Relaxed structures: Fm-3m RaF2(110) on Im-3 IrSb3(110)

2 cells of RaF2(110) on 1 of IrSb3(110), with [1-12] along [1-1-1]; the film is strained by +3.4% and +3.4% in the plane and −3.4% along its normal. The learned potential PET-MAD placed the film on the substrate, for up to three pairs of terminations. DFT then relaxed up to 6 Å on each side of the interface, with the rest of the substrate held and the rest of the film rigid, and the same atoms of each slab alone.

The strained slab of Fm-3m RaF2(110) alone (36 F and 18 Ra atoms), relaxed in r2SCAN+rVV10:
54
Lattice="8.0458 0 0 -2.682 7.5857 0 0 0 30.72" pbc="T T F"
Ra 1.129 0.091 6.81
F 3.654 1.145 6.777
F 1.28 2.825 6.773
Ra 3.811 3.884 6.809
F -1.71 4.937 6.779
F 3.962 6.617 6.773
Ra 5.151 0.087 8.775
F -0.236 1.054 8.849
F 5.178 2.914 8.849
Ra -0.213 3.88 8.775
F 2.446 4.846 8.849
F -0.185 6.709 8.85
F 3.779 1.062 11.028
F 1.169 2.906 11.027
F -1.586 4.855 11.027
F 3.852 6.699 11.027
Ra 1.129 0.088 11.057
Ra 3.812 3.88 11.057
Ra 5.153 0.088 13.222
F -0.249 1.065 13.219
F 5.197 2.91 13.219
Ra -0.211 3.881 13.222
F 2.433 4.858 13.219
F -0.167 6.702 13.219
Ra 1.13 0.088 15.393
F 3.773 1.065 15.39
F 1.174 2.91 15.39
Ra 3.812 3.881 15.393
F -1.59 4.858 15.39
F 3.856 6.702 15.39
Ra 5.153 0.088 17.564
F -0.249 1.065 17.561
F 5.197 2.91 17.561
Ra -0.211 3.881 17.564
F 2.433 4.858 17.561
F -0.167 6.702 17.561
Ra 1.13 0.088 19.736
F 3.773 1.065 19.733
F 1.174 2.91 19.733
Ra 3.812 3.881 19.736
F -1.59 4.858 19.733
F 3.856 6.702 19.733
F -0.224 1.042 21.933
F 5.17 2.925 21.932
F 2.458 4.835 21.933
F -0.194 6.718 21.932
Ra 5.148 0.085 22.049
Ra -0.216 3.878 22.049
F 3.641 1.145 23.967
F 1.281 2.822 23.986
F -1.723 4.938 23.967
F 3.963 6.615 23.986
Ra 1.121 0.09 24.077
Ra 3.803 3.883 24.077
